Relaxed structures: amorphous Si44Ge16Te40

A learned potential made each cell by melting and quenching, and DFT then relaxed it at 0 K.

A cell of the glass, with its volume free (16 Ge, 44 Si and 40 Te atoms), relaxed in r2SCAN+rVV10:
100
Lattice="14.1132 0 0 0 14.1132 0 0 0 14.1132" pbc="T T T"
Si 12.446 11.316 0.179
Si 0.864 11.744 0.193
Te 1.816 14.097 0.16
Si 13.688 7.94 0.328
Ge 10.906 1.084 0.423
Si 5.237 9.036 0.523
Si 13.073 5.675 0.729
Ge 5.986 12.746 0.676
Te 0.624 3.722 0.955
Si 10.907 12.878 1.146
Ge 1.727 8.489 1.225
Te 5.854 6.75 1.429
Si 9.955 8.133 1.378
Si 12.042 9.317 1.392
Si 2.689 4.981 1.653
Ge 10.818 5.824 1.678
Te 8.457 12.598 1.967
Te 5.448 0.87 2.085
Si 1.925 10.709 2.07
Te 4.546 10.758 2.355
Ge 8.135 1.341 2.518
Te 11.629 2.167 2.739
Si 2.137 6.874 2.899
Te 8.192 8.923 2.979
Te 11.986 12.757 3.417
Te 3.802 3.598 3.54
Si 10.566 4.326 3.535
Te 7.992 4.454 3.658
Te 13.849 6.642 3.684
Ge 11.782 10.135 3.728
Te 1.292 13.913 4.052
Si 1.331 11.397 4.249
Ge 4.269 13.519 4.387
Ge 1.342 2.765 4.565
Te 3.736 7.594 4.722
Ge 7.96 0.81 4.978
Ge 9.596 9.957 5.063
Te 6.941 12.49 5.251
Si 0.121 4.764 5.357
Si 4.534 5.28 5.381
Te 13.757 10.028 5.47
Te 11.742 4.229 5.8
Te 3.381 11.037 5.775
Si 6.715 4.461 5.902
Te 10.006 7.481 6.006
Te 10.22 0.533 6.266
Si 4.386 0.951 6.358
Ge 6.508 2.124 6.512
Si 2.694 2.537 6.636
Te 6.137 8.996 6.962
Si 3.36 4.67 7.33
Te 0.976 5.628 7.662
Si 6.939 12.663 7.784
Ge 8.235 7.679 7.906
Te 0.643 13.424 7.894
Si 2.286 11.324 8.018
Ge 7.246 5.372 8.11
Si 4.955 13.894 8.302
Si 8.859 13.992 8.253
Ge 1.141 1.931 8.361
Te 11.677 11.409 8.477
Te 1.4 9.054 8.666
Ge 7.631 1.838 8.782
Te 12.761 2.689 8.814
Te 11.744 6.662 8.832
Si 6.229 10.7 8.906
Si 4.936 5.017 9.137
Te 9.105 3.909 9.215
Si 4.158 11.871 9.193
Si 10.51 13.298 9.735
Te 8.678 9.385 9.867
Si 5.688 1.223 10.004
Si 12.206 0.744 10.34
Te 5.022 7.244 10.394
Si 14.069 13.449 10.409
Si 13.087 11.344 10.572
Si 4.604 3.168 10.66
Te 2.089 2.428 10.868
Si 0.709 9.831 10.966
Si 11.937 7.132 11.196
Si 3.562 12.437 11.356
Te 1.265 5.979 11.537
Si 10.438 8.827 11.719
Si 1.884 14.042 11.678
Te 9.533 12.469 11.92
Te 5.778 13.681 11.979
Si 13.922 7.979 12.086
Si 11.51 10.88 12.194
Si 3.455 6.866 12.338
Te 8.087 6.036 12.375
Te 12.107 4.849 12.481
Si 2.245 10.779 12.521
Te 12.818 1.156 12.767
Te 7.012 9.937 13.088
Te 5.144 3.264 13.157
Te 8.867 2.24 13.384
Si 8.909 8.211 13.371
Si 3.22 8.845 13.506
Ge 9.767 4.671 13.775
Si 4.235 5.463 14.056

A cell of the glass, with its volume free (16 Ge, 44 Si and 40 Te atoms), relaxed in r2SCAN+rVV10:
100
Lattice="14.1484 0 0 0 14.1484 0 0 0 14.1484" pbc="T T T"
Si 12.99 12.223 0.178
Si 13.249 3.471 0.428
Te 7.766 0.024 0.519
Te 4.626 12.513 0.746
Te 3.914 2.097 0.925
Si 0.767 11.146 0.946
Si 1.707 0.842 1.297
Te 11.362 1.988 1.524
Ge 3.041 4.678 1.503
Si 10.689 10.442 1.549
Si 9.745 6.018 1.566
Te 8.212 10.068 1.575
Si 2.329 12.739 1.669
Ge 11.882 6.949 2.158
Te 1.778 8.067 2.218
Te 11.547 12.748 2.244
Ge 0.623 4.164 2.314
Ge 7.63 7.137 2.396
Ge 10.041 3.945 2.787
Te 6.315 4.78 2.833
Si 0.108 9.912 2.866
Si 11.949 9.151 3.035
Te 0.651 1.524 3.568
Si 13.325 5.674 3.63
Ge 7.96 3.144 3.9
Te 6.503 0.949 3.959
Si 2.67 12.406 3.97
Te 5.109 11.736 4.438
Te 4.505 7.753 4.466
Te 3.384 3.977 4.818
Te 11.617 4.305 4.879
Si 2.588 0.345 5.025
Te 0.742 11.165 4.974
Te 8.72 12.5 5.018
Ge 10.736 8.852 5.162
Si 4.486 1.781 5.314
Te 8.65 7.172 5.445
Ge 5.593 5.497 5.554
Te 0.194 7.055 5.577
Si 5.245 9.648 5.921
Te 11.958 0.371 6.057
Te 8.612 3.592 6.386
Si 9.419 10.464 6.355
Si 7.485 9.106 6.678
Si 12.301 8.085 6.807
Si 8.446 13.619 7.274
Te 1.834 13.881 7.378
Si 13.907 1.192 7.478
Si 7.57 1.626 7.476
Te 0.614 3.598 7.732
Te 5.063 1.783 7.803
Te 3.778 5.992 7.883
Te 3.657 10.159 7.852
Te 13.15 10.207 8.004
Si 10.652 13.573 8.036
Ge 10.736 11.204 8.25
Te 6.594 12.519 8.789
Si 6.869 8.503 8.886
Si 11.756 7.213 8.958
Si 4.563 8.093 8.952
Te 10.963 4.815 9.287
Si 13.126 1.19 9.648
Te 0.022 6.77 9.648
Si 10.825 0.882 9.85
Te 8.629 2.194 9.768
Te 7.855 6.478 10.042
Si 7.396 10.408 10.108
Si 0.227 3.058 10.214
Si 9.755 10.572 10.34
Ge 3.185 5.212 10.464
Te 13.935 13.139 10.614
Si 12.987 4.821 10.785
Si 10.901 8.537 10.796
Ge 6.687 0.124 11.009
Te 5.385 3.84 11.254
Te 4.014 13.849 11.317
Te 3.995 7.654 11.358
Te 2.219 11.041 11.353
Ge 1.137 8.664 11.933
Si 9.251 7.406 12.042
Ge 10.851 0.097 12.121
Si 1.583 2.778 12.116
Ge 3.835 2.053 12.233
Si 12.678 9.182 12.211
Si 9.94 12.007 12.223
Ge 6.503 10.511 12.395
Si 7.7 12.619 12.608
Si 13.125 14.007 12.847
Si 12.198 4.983 13.041
Te 1.704 5.047 13.231
Ge 4.028 10.525 13.24
Te 8.302 3.543 13.321
Si 9.935 5.514 13.407
Si 7.788 8.743 13.44
Si 11.444 10.688 13.517
Si 9.644 1.453 13.738
Si 0.277 1.627 13.679
Te 13.133 7.206 13.949
Te 6.269 6.916 14.142
Si 2.012 9.373 14.146

A cell of the glass, with its volume free (16 Ge, 44 Si and 40 Te atoms), relaxed in r2SCAN+rVV10:
100
Lattice="14.2551 0 0 0 14.2551 0 0 0 14.2551" pbc="T T T"
Te 9.539 7.191 0.415
Si 7.875 3.97 0.713
Si 10.088 4.729 0.675
Si 11.514 14.052 0.822
Si 8.021 1.643 0.966
Te 13.568 6.278 1.449
Te 0.624 2.265 1.46
Te 6.086 9.294 1.641
Ge 6.452 11.988 1.855
Si 10.107 1.302 2.017
Si 10.239 10.808 2.01
Te 12.407 12.134 2.234
Si 4.217 1.36 2.291
Ge 11.033 3.475 2.532
Si 13.372 3.996 2.596
Te 4.882 5.903 2.743
Ge 10.294 8.369 2.665
Te 2.825 13.547 2.741
Si 6.441 1.857 2.754
Si 6.792 4.281 2.77
Si 8.606 12.141 3.036
Si 12.375 7.399 3.413
Si 4.769 12.241 3.537
Si 9.397 14.241 3.795
Te 2.981 2.81 3.89
Te 3.497 10.052 3.858
Te 8.318 7.787 4.355
Te 13.743 9.275 4.438
Si 8.107 5.252 4.518
Si 10.272 4.352 4.649
Ge 7.311 0.81 4.706
Te 14.06 4.353 5.011
Ge 4.168 4.885 5.192
Si 12.011 5.851 5.162
Te 7.806 11.194 5.245
Si 6.078 13.086 5.284
Ge 10.795 0.376 5.717
Te 11.822 10.883 5.884
Te 2.112 11.287 6.002
Te 13.381 0.45 6.145
Si 6.504 4.488 6.124
Si 9.972 2.615 6.199
Si 5.536 9.136 6.157
Si 7.643 2.421 6.446
Te 3.586 7.443 6.779
Si 4.25 10.843 7.303
Te 3.559 0.821 7.393
Te 11.805 6.918 7.402
Ge 0.037 8.079 7.421
Si 5.101 13.019 7.373
Te 9.835 12.919 7.479
Te 7.347 8.972 8.121
Ge 13.06 10.247 8.173
Te 1.464 4.151 8.332
Te 11.154 3.347 8.389
Si 6.181 5.015 8.416
Si 12.694 1.163 8.452
Ge 7.41 1.555 8.654
Te 0.536 12.127 9.019
Ge 4.535 6.66 9.062
Si 6.522 13.633 9.066
Si 10.925 14.158 9.389
Si 9.548 1.768 9.717
Si 5.83 3.065 9.67
Te 3.577 10.144 9.694
Si 3.966 1.646 9.804
Te 8.269 5.607 9.764
Si 5.652 8.623 9.876
Ge 2.372 5.892 10.109
Te 11.236 10.346 10.122
Si 14.185 1.229 10.292
Si 1.88 2.604 10.299
Te 0.418 7.661 10.282
Te 7.803 12.023 10.545
Si 4.963 14.028 10.746
Ge 3.109 12.461 11.082
Si 11.558 12.717 11.118
Si 13.85 13.283 11.07
Si 7.159 3.945 11.386
Te 12.009 5.837 11.466
Ge 9.09 2.646 11.866
Te 12.463 1.996 12.123
Te 6.799 8.631 12.112
Te 2.206 4.259 12.184
Si 6.723 13.632 12.205
Ge 1.217 9.438 12.254
Ge 11.188 8.341 12.505
Si 10.774 4.142 12.755
Ge 8.535 0.604 13.101
Si 10.365 13.212 13.183
Te 6.097 4.894 13.446
Te 0.734 13.341 13.36
Te 2.909 7.649 13.575
Si 4.889 9.172 13.641
Te 3.701 11.453 13.57
Te 13.308 9.296 13.82
Te 4.458 1.164 13.947
Te 9.351 10.973 13.86
Si 5.573 13.103 14.142
Si 13.405 0.868 14.219

A cell of the glass, with its volume free (16 Ge, 44 Si and 40 Te atoms), relaxed in r2SCAN+rVV10:
100
Lattice="14.222 0 0 0 14.222 0 0 0 14.222" pbc="T T T"
Te 6.704 14.146 0.137
Si 11.625 9.283 0.193
Si 3.132 1.96 0.324
Si 1.352 9.094 0.275
Te 11.075 11.81 0.298
Te 0.521 5.098 0.469
Te 9.506 2.744 0.614
Te 5.497 8.775 0.581
Si 2.277 6.905 0.718
Si 13.335 12.772 1.061
Si 4.505 0.383 1.43
Te 6.013 4.819 1.441
Si 13.082 0.829 1.62
Si 3.784 12.345 1.663
Ge 1.95 3.39 1.866
Si 7.763 1.35 1.982
Si 11.096 1.843 2.406
Te 12.179 8.302 2.44
Si 0.237 9.38 2.364
Te 6.019 11.652 2.632
Si 0.074 11.648 2.843
Si 4.886 8.012 2.93
Si 0.623 1.655 2.977
Si 2.847 6.945 2.973
Ge 5.772 1.197 3.416
Si 2.29 12.215 3.399
Te 9.504 0.234 3.493
Si 6.344 6.312 3.51
Te 11.801 3.923 3.677
Si 2.872 4.686 3.657
Te 8.418 7.705 3.898
Si 1.466 8.439 4.134
Si 4.681 3.242 4.193
Si 1.897 0.15 4.263
Ge 5.025 9.933 4.326
Si 13.891 2.948 4.673
Si 2.711 10.392 4.896
Te 13.066 11.806 5.033
Te 8.797 11.373 5.171
Si 6.062 4.773 5.35
Si 7.154 9.397 5.335
Ge 1.279 4.569 5.481
Te 0.019 6.925 5.597
Te 3.481 1.508 5.816
Te 8.497 3.986 5.757
Ge 0.671 13.427 6.097
Te 11.102 8.118 6.639
Te 13.608 1.53 6.843
Si 2.535 11.766 6.8
Te 4.839 12.561 6.868
Te 3.566 7.23 7.057
Te 8.605 1.073 7.318
Ge 1.8 2.978 7.526
Si 5.371 5.521 7.506
Ge 7.267 8.608 7.564
Si 9.448 11.501 7.609
Si 9.436 9.253 8.123
Si 8.814 4.785 8.166
Te 11.302 5.723 8.246
Te 11.78 12.21 8.198
Te 4.953 3.328 8.695
Ge 7.188 6.479 8.69
Si 2.218 10.634 8.773
Si 3.734 8.865 9.008
Te 0.085 9.323 8.989
Te 8.041 13.068 9.102
Si 8.994 2.679 9.273
Te 3.4 0.183 9.54
Te 5.999 9.85 9.484
Te 13.693 0.205 10.243
Te 11.342 2.984 10.202
Ge 10.191 8.965 10.318
Si 11.294 11.099 10.465
Si 2.591 12.2 10.489
Si 11.133 6.801 10.68
Te 1.443 3.843 10.794
Si 1.651 1.313 11.043
Ge 4.048 4.249 11.04
Si 6.959 7.139 11.024
Te 2.749 7.849 11.106
Ge 13.5 10.549 11.141
Te 7.765 1.562 11.167
Ge 9.713 12.716 11.377
Si 0.509 12.508 11.481
Si 4.777 6.501 11.711
Te 13.437 6.678 11.752
Si 8.454 8.819 11.928
Te 7.771 4.983 12.108
Ge 10.275 1.111 12.17
Ge 10.445 5.11 12.323
Te 4.238 11.495 12.262
Te 7.895 11.178 12.64
Te 4.906 2.566 12.86
Ge 13.588 8.977 13.018
Si 1.435 0.907 13.356
Te 13.322 1.978 13.626
Si 0.904 12.855 13.747
Te 9.658 7.689 13.917
Ge 4.531 6.472 14.107
Si 2.596 11.204 14.164

A cell of the glass, with its volume free (16 Ge, 44 Si and 40 Te atoms), relaxed in r2SCAN+rVV10:
100
Lattice="14.1691 0 0 0 14.1691 0 0 0 14.1691" pbc="T T T"
Te 0.569 13.553 0.211
Ge 5.036 8.249 0.428
Te 8.354 10.152 0.483
Te 13.943 5.49 0.902
Te 0.661 9.766 0.86
Ge 11.453 6.688 0.958
Te 10.633 2.603 1.069
Si 4.161 3.961 1.078
Te 3.307 6.346 1.148
Te 2.177 2.396 1.372
Te 11.37 12.387 1.702
Ge 3.921 9.902 2.054
Ge 3.838 14.044 2.119
Te 7.338 5.235 2.645
Si 5.482 3.771 2.945
Te 5.678 11.784 2.884
Te 5.824 1.29 3.27
Si 0.569 5.578 3.354
Te 12.996 1.001 3.514
Te 10.18 8.359 3.617
Ge 1.612 3.407 3.725
Te 10.693 4.661 4.126
Te 4.433 8.275 4.244
Te 2.091 13.018 4.243
Te 9.177 13.883 4.307
Te 13.743 9.773 4.412
Si 2.434 6.603 4.555
Si 12.959 5.551 4.894
Te 3.764 4.373 4.953
Si 12.259 7.808 5.059
Ge 4.385 12.111 5.161
Si 11.219 0.835 5.34
Si 0.357 2.012 5.259
Si 8.968 8.435 5.85
Te 7.372 6.48 5.884
Te 7.808 10.629 5.871
Si 10.956 3.088 6.086
Si 4.105 9.922 6.188
Si 7.636 0.35 6.281
Te 7.293 2.851 6.262
Si 1.681 0.294 6.362
Si 13.21 3.643 6.392
Si 0.189 10.576 6.724
Si 5.393 13.684 6.714
Te 1.592 6.921 6.963
Ge 3.774 1.361 7.12
Ge 11.045 8.123 7.11
Si 12.256 13.895 7.172
Si 2.126 9.376 7.308
Si 0.195 12.848 7.372
Si 9.288 3.343 7.745
Ge 6.014 10.046 7.661
Te 10.546 12.181 7.881
Si 8.95 14.08 8.183
Si 6.944 6.46 8.389
Te 12.746 9.63 8.45
Si 5.696 12.255 8.547
Te 4.981 4.869 8.58
Te 13.937 3.314 8.778
Te 11.195 6.219 8.855
Si 12.369 1.266 8.974
Si 8.824 5.247 9.033
Si 10.056 1.702 9.255
Si 6.379 8.487 9.441
Si 2.645 9.564 9.58
Si 7.37 13.448 9.701
Te 3.091 1.316 9.755
Si 0.322 12.405 9.764
Ge 3.966 11.597 10.039
Te 6.528 1.577 10.283
Te 8.582 9.24 10.459
Si 2.335 13.249 10.549
Si 12.738 13.743 10.525
Si 4.284 8.191 10.59
Si 4.318 5.882 10.811
Si 0.71 10.163 10.855
Ge 8.295 4.493 11.282
Si 9.322 2.295 11.438
Te 2.035 5.065 11.357
Te 13.222 8.241 11.635
Ge 8.592 12.625 11.591
Te 11.066 11.728 11.696
Si 5.21 11.039 12.1
Si 6.116 5.183 12.217
Si 7.533 10.642 12.299
Te 13.521 3.048 12.438
Te 10.542 5.748 12.521
Ge 13.149 0.507 12.643
Si 3.919 9.19 12.704
Si 11.047 3.28 12.838
Si 2.366 12.759 12.828
Si 1.908 10.435 12.898
Te 8.592 0.5 13.244
Ge 1.436 7.032 13.206
Te 5.355 2.982 13.274
Te 4.821 13.197 13.441
Te 7.132 7.048 13.569
Ge 12.444 8.877 14.111
Si 10.802 10.716 14.08
Ge 11.11 0.227 14.162

A cell of the glass, with its volume free (16 Ge, 44 Si and 40 Te atoms), relaxed in r2SCAN+rVV10:
100
Lattice="14.3285 0 0 0 14.3285 0 0 0 14.3285" pbc="T T T"
Te 2.46 3.95 0.311
Si 6.849 3.775 0.581
Si 13.306 13.77 0.779
Si 8.967 2.82 0.862
Ge 13.775 6.326 0.905
Si 8.15 13.141 0.901
Si 2.94 14.272 0.915
Si 5 0.927 1.317
Si 13.816 1.626 1.272
Si 9.597 0.557 1.433
Si 1.757 1.84 1.536
Ge 10.126 4.852 1.633
Si 4.925 11.46 1.556
Te 9.432 11.124 1.707
Te 12.371 8.502 1.803
Ge 0.979 10.972 1.917
Si 6.181 13.364 2.007
Si 2.87 12.344 2.221
Te 8.457 6.766 2.328
Te 5.654 4.543 2.737
Ge 12.385 4.929 2.68
Te 1.596 6.726 2.886
Te 13.312 12.356 2.896
Te 5.747 9.6 3.05
Si 4.749 2.258 3.26
Te 12.63 2.348 3.369
Si 1.524 9.224 3.499
Ge 9.461 0.165 3.874
Te 2.309 2.069 4
Te 6.938 13.418 4.42
Ge 3.611 9.92 4.533
Te 8.672 2.621 4.561
Te 3.064 12.503 4.729
Si 6.379 1.561 4.86
Si 0.369 6.825 5.147
Ge 10.764 12.673 5.099
Te 12.397 5.712 5.229
Te 8.461 6.635 5.153
Ge 10.611 8.185 5.456
Te 14.287 9.319 5.462
Te 8.93 10.785 5.909
Te 4.246 5.09 6.04
Si 1.963 5.925 6.647
Te 4.566 8.991 6.778
Ge 3.467 2.608 6.896
Te 13.309 0.623 7.084
Si 11.239 13.545 7.297
Te 5.971 1.732 7.37
Te 0.504 4.293 7.832
Ge 2.778 7.579 8.133
Si 10.03 10.24 8.147
Te 12.265 11.377 8.134
Te 2.416 13.8 8.06
Te 10.432 7.786 8.209
Ge 5.066 13.5 8.342
Si 2.547 3.385 9.016
Te 0.725 8.976 9.028
Te 9.705 0.851 9.107
Te 6.676 7.169 9.605
Ge 13.636 0.713 9.687
Te 8.45 11.434 9.742
Ge 1.665 1.311 9.782
Te 3.96 10.758 9.921
Te 11.607 4.348 10.03
Si 4.106 6.726 10.043
Te 6.762 3.574 10.315
Si 11.655 1.818 10.406
Ge 4.829 14.21 10.775
Si 3.181 4.712 10.901
Si 4.916 8.686 10.973
Te 13.332 12.712 11.02
Si 8.27 1.77 11.209
Si 0.59 8.065 11.344
Si 7.685 5.571 11.618
Si 2.939 1.068 11.715
Te 0.875 5.568 11.663
Te 12.438 8.616 11.707
Si 9.958 4.839 11.894
Si 4.042 12.249 11.983
Ge 6.674 0.389 12.237
Si 8.916 11.095 12.204
Si 3.752 3.043 12.638
Si 11.431 1.462 12.709
Si 9.539 2.788 12.896
Te 8.438 8.689 13.021
Si 5.922 9.02 13.04
Si 2.417 13.597 13.069
Te 1.983 9.039 13.235
Si 7.347 12.59 13.155
Si 0.207 12.972 13.249
Te 13.487 2.784 13.402
Si 5.442 11.265 13.587
Si 5.686 2.109 13.718
Ge 10.756 11.572 13.75
Te 11.011 6.144 13.793
Si 7.285 5.916 13.974
Si 12.517 9.822 13.956
Si 0.315 10.761 13.984
Te 4.952 6.956 14.152
Si 11.18 13.963 14.223
